Relaxed crystal structures

Ca3Ti3Cu4 (P4/mmm), relaxed in r2SCAN:
{"group": "P4/mmm", "cell": {"a": 3.317, "c": 18.215}, "sites": [["Ca", "1a", 0, 0, 0], ["Ca", "2h", 0.5, 0.5, 0.1751], ["Ti", "1d", 0.5, 0.5, 0.5], ["Ti", "2g", 0, 0, 0.4131], ["Cu", "2g", 0, 0, 0.2753], ["Cu", "2h", 0.5, 0.5, 0.3388]]}

Ca3Ti3Cu4 (Pmmn), relaxed in r2SCAN:
{"group": "Pmmn", "origin": 1, "cell": {"a": 4.064, "b": 4.107, "c": 25.708}, "sites": [["Ti", "2b", 0, 0.5, -0.0001], ["Ti", "2a", 0, 0, 0.0776], ["Ti", "2a", 0, 0, 0.9214], ["Cu", "2b", 0, 0.5, 0.1424], ["Cu", "2b", 0, 0.5, 0.8578], ["Ca", "2a", 0, 0, 0.2271], ["Ca", "2a", 0, 0, 0.6692], ["Cu", "2a", 0, 0, 0.3646], ["Cu", "2b", 0, 0.5, 0.4168], ["Ca", "2b", 0, 0.5, 0.5476]]}

Ca3Ti3Cu5 (Pmmn), no spin, relaxed in r2SCAN:
{"group": "Pmmn", "origin": 1, "cell": {"a": 4.12, "b": 4.143, "c": 25.199}, "sites": [["Ti", "2b", 0, 0.5, -0.0001], ["Ti", "2a", 0, 0, 0.0785], ["Ti", "2a", 0, 0, 0.9211], ["Cu", "2b", 0, 0.5, 0.1452], ["Cu", "2b", 0, 0.5, 0.8548], ["Cu", "2a", 0, 0, 0.8009], ["Ca", "2a", 0, 0, 0.2333], ["Ca", "2a", 0, 0, 0.671], ["Cu", "2a", 0, 0, 0.3664], ["Cu", "2b", 0, 0.5, 0.4168], ["Ca", "2b", 0, 0.5, 0.5471]]}

Ca3Ti3Cu4 (Cmmm), relaxed in r2SCAN:
{"group": "Cmmm", "cell": {"a": 4.129, "b": 49.601, "c": 4.108}, "sites": [["Ti", "2b", 0.5, 0, 0], ["Ti", "2d", 0, 0, 0.5], ["Ti", "4i", 0, 0.04, 0], ["Ti", "4j", 0, 0.5404, 0.5], ["Cu", "4i", 0, 0.5741, 0], ["Cu", "4j", 0, 0.0741, 0.5], ["Cu", "4j", 0, 0.602, 0.5], ["Ca", "4i", 0, 0.1187, 0], ["Ca", "4j", 0, 0.6688, 0.5], ["Ca", "4i", 0, 0.2188, 0], ["Cu", "4j", 0, 0.7364, 0.5]]}

Ca3Ti3Cu4 (Pmmn), relaxed in r2SCAN:
{"group": "Pmmn", "origin": 1, "cell": {"a": 4.14, "b": 4.166, "c": 96.859}, "sites": [["Cu", "2b", 0, 0.5, 0], ["Ti", "2a", 0, 0, 0.0177], ["Ti", "2a", 0, 0, 0.9823], ["Ti", "2b", 0, 0.5, 0.0371], ["Ti", "2b", 0, 0.5, 0.9629], ["Cu", "2a", 0, 0, 0.0548], ["Cu", "2a", 0, 0, 0.9452], ["Ti", "2b", 0, 0.5, 0.0724], ["Ti", "2b", 0, 0.5, 0.9276], ["Ti", "2a", 0, 0, 0.0919], ["Ti", "2a", 0, 0, 0.9081], ["Cu", "2b", 0, 0.5, 0.1096], ["Cu", "2b", 0, 0.5, 0.8904], ["Ti", "2a", 0, 0, 0.1272], ["Ti", "2a", 0, 0, 0.8728], ["Ti", "2b", 0, 0.5, 0.1465], ["Ti", "2b", 0, 0.5, 0.8533], ["Cu", "2a", 0, 0, 0.1638], ["Cu", "2a", 0, 0, 0.8363], ["Cu", "2b", 0, 0.5, 0.8224], ["Ca", "2b", 0, 0.5, 0.1866], ["Ca", "2b", 0, 0.5, 0.7886], ["Cu", "2b", 0, 0.5, 0.221], ["Cu", "2a", 0, 0, 0.2344], ["Ca", "2a", 0, 0, 0.7567], ["Ca", "2a", 0, 0, 0.2684], ["Ca", "2a", 0, 0, 0.7066], ["Cu", "2a", 0, 0, 0.3023], ["Cu", "2b", 0, 0.5, 0.3159], ["Ca", "2b", 0, 0.5, 0.6752], ["Ca", "2b", 0, 0.5, 0.3499], ["Ca", "2b", 0, 0.5, 0.6251], ["Cu", "2b", 0, 0.5, 0.3838], ["Cu", "2a", 0, 0, 0.3974], ["Ca", "2a", 0, 0, 0.5937], ["Ca", "2a", 0, 0, 0.4313], ["Ca", "2a", 0, 0, 0.5438], ["Cu", "2a", 0, 0, 0.4651], ["Cu", "2b", 0, 0.5, 0.4785], ["Ca", "2b", 0, 0.5, 0.5122]]}

Ca3Ti3Cu4 (P63/m), relaxed in r2SCAN:
{"group": "P6_3/m", "cell": {"a": 11.054, "c": 4.14}, "sites": [["Ti", "6h", 0.1302, -0.0531, 0.25], ["Cu", "6h", 0.3219, 0.2632, 0.25], ["Ca", "6h", 0.4834, 0.1276, 0.25], ["Cu", "2c", "1/3", "2/3", 0.25]]}

Ca3Ti3Cu4 (Amm2), relaxed in r2SCAN:
{"group": "Amm2", "cell": {"a": 4.192, "b": 4.198, "c": 49.932}, "sites": [["Ti", "2b", 0.5, 0, 0.0001], ["Ti", "2a", 0, 0, 0.5], ["Ti", "2a", 0, 0, 0.0383], ["Ti", "2b", 0.5, 0, 0.5383], ["Ti", "2a", 0, 0, 0.9609], ["Ti", "2b", 0.5, 0, 0.4615], ["Cu", "2b", 0.5, 0, 0.0703], ["Cu", "2a", 0, 0, 0.5703], ["Cu", "2b", 0.5, 0, 0.9291], ["Cu", "2a", 0, 0, 0.4292], ["Cu", "2a", 0, 0, 0.0963], ["Cu", "2b", 0.5, 0, 0.5963], ["Cu", "2b", 0.5, 0, 0.122], ["Ca", "2a", 0, 0, 0.6382], ["Ca", "2b", 0.5, 0, 0.1858], ["Ca", "2a", 0, 0, 0.7359], ["Ca", "2b", 0.5, 0, 0.2862], ["Ca", "2a", 0, 0, 0.8369], ["Ca", "2b", 0.5, 0, 0.3858], ["Cu", "2a", 0, 0, 0.9023]]}

Ca3Ti3Cu4 (Amm2), relaxed in r2SCAN:
{"group": "Amm2", "cell": {"a": 4.117, "b": 4.127, "c": 50.634}, "sites": [["Ti", "2b", 0.5, 0, 0], ["Ti", "2a", 0, 0, 0.5], ["Ti", "2a", 0, 0, 0.039], ["Ti", "2b", 0.5, 0, 0.5394], ["Ti", "2a", 0, 0, 0.9609], ["Ti", "2b", 0.5, 0, 0.4605], ["Cu", "2b", 0.5, 0, 0.0715], ["Cu", "2a", 0, 0, 0.5717], ["Cu", "2b", 0.5, 0, 0.9275], ["Cu", "2a", 0, 0, 0.4275], ["Cu", "2b", 0.5, 0, 0.5971], ["Ca", "2a", 0, 0, 0.1192], ["Cu", "2b", 0.5, 0, 0.6438], ["Cu", "2b", 0.5, 0, 0.1685], ["Ca", "2a", 0, 0, 0.6847], ["Ca", "2b", 0.5, 0, 0.2326], ["Ca", "2a", 0, 0, 0.7836], ["Ca", "2b", 0.5, 0, 0.335], ["Ca", "2a", 0, 0, 0.8838], ["Cu", "2b", 0.5, 0, 0.4001]]}

Ca3Ti3Cu4 (Pmma), relaxed in r2SCAN:
{"group": "Pmma", "cell": {"a": 4.195, "b": 4.173, "c": 96.439}, "sites": [["Cu", "2e", 0.25, 0, 0.0069], ["Cu", "2f", 0.25, 0.5, 0.9931], ["Ti", "2f", 0.25, 0.5, 0.0231], ["Ti", "2e", 0.25, 0, 0.9769], ["Ti", "2e", 0.25, 0, 0.0422], ["Ti", "2f", 0.25, 0.5, 0.9579], ["Cu", "2f", 0.25, 0.5, 0.0597], ["Cu", "2e", 0.25, 0, 0.9403], ["Ti", "2e", 0.25, 0, 0.0773], ["Ti", "2f", 0.25, 0.5, 0.9227], ["Ti", "2f", 0.25, 0.5, 0.0967], ["Ti", "2e", 0.25, 0, 0.9033], ["Cu", "2e", 0.25, 0, 0.1143], ["Cu", "2f", 0.25, 0.5, 0.8857], ["Ti", "2f", 0.25, 0.5, 0.1318], ["Ti", "2e", 0.25, 0, 0.8682], ["Ti", "2e", 0.25, 0, 0.151], ["Ti", "2f", 0.25, 0.5, 0.8488], ["Cu", "2f", 0.25, 0.5, 0.1679], ["Cu", "2e", 0.25, 0, 0.832], ["Cu", "2f", 0.25, 0.5, 0.8181], ["Ca", "2e", 0.25, 0, 0.1905], ["Ca", "2f", 0.25, 0.5, 0.7842], ["Ca", "2e", 0.25, 0, 0.2411], ["Cu", "2f", 0.25, 0.5, 0.75], ["Cu", "2f", 0.25, 0.5, 0.2637], ["Ca", "2e", 0.25, 0, 0.7275], ["Ca", "2f", 0.25, 0.5, 0.2974], ["Ca", "2e", 0.25, 0, 0.6777], ["Cu", "2f", 0.25, 0.5, 0.3312], ["Cu", "2f", 0.25, 0.5, 0.6553], ["Ca", "2e", 0.25, 0, 0.3536], ["Ca", "2f", 0.25, 0.5, 0.6216], ["Ca", "2e", 0.25, 0, 0.4033], ["Cu", "2f", 0.25, 0.5, 0.5878], ["Cu", "2f", 0.25, 0.5, 0.4257], ["Ca", "2e", 0.25, 0, 0.5654], ["Ca", "2f", 0.25, 0.5, 0.4595], ["Ca", "2e", 0.25, 0, 0.5157], ["Cu", "2f", 0.25, 0.5, 0.4932]]}

Ca3Ti3Cu4 (Imma), relaxed in r2SCAN:
{"group": "Imma", "cell": {"a": 4.133, "b": 4.162, "c": 98.039}, "sites": [["Ca", "4e", 0, 0.25, 0.0155], ["Ca", "4e", 0, 0.25, 0.066], ["Ca", "4e", 0, 0.25, 0.3779], ["Ca", "4e", 0, 0.25, 0.5401], ["Ca", "4e", 0, 0.25, 0.5906], ["Ca", "4e", 0, 0.25, 0.8534], ["Ti", "4e", 0, 0.25, 0.2054], ["Ti", "4e", 0, 0.25, 0.2404], ["Ti", "4e", 0, 0.25, 0.3139], ["Ti", "4e", 0, 0.25, 0.7054], ["Ti", "4e", 0, 0.25, 0.7404], ["Ti", "4e", 0, 0.25, 0.8137], ["Cu", "4e", 0, 0.25, 0.0994], ["Cu", "4e", 0, 0.25, 0.1692], ["Cu", "4e", 0, 0.25, 0.2772], ["Cu", "4e", 0, 0.25, 0.3445], ["Cu", "4e", 0, 0.25, 0.5068], ["Cu", "4e", 0, 0.25, 0.6692], ["Cu", "4e", 0, 0.25, 0.7772], ["Cu", "4e", 0, 0.25, 0.8874]]}
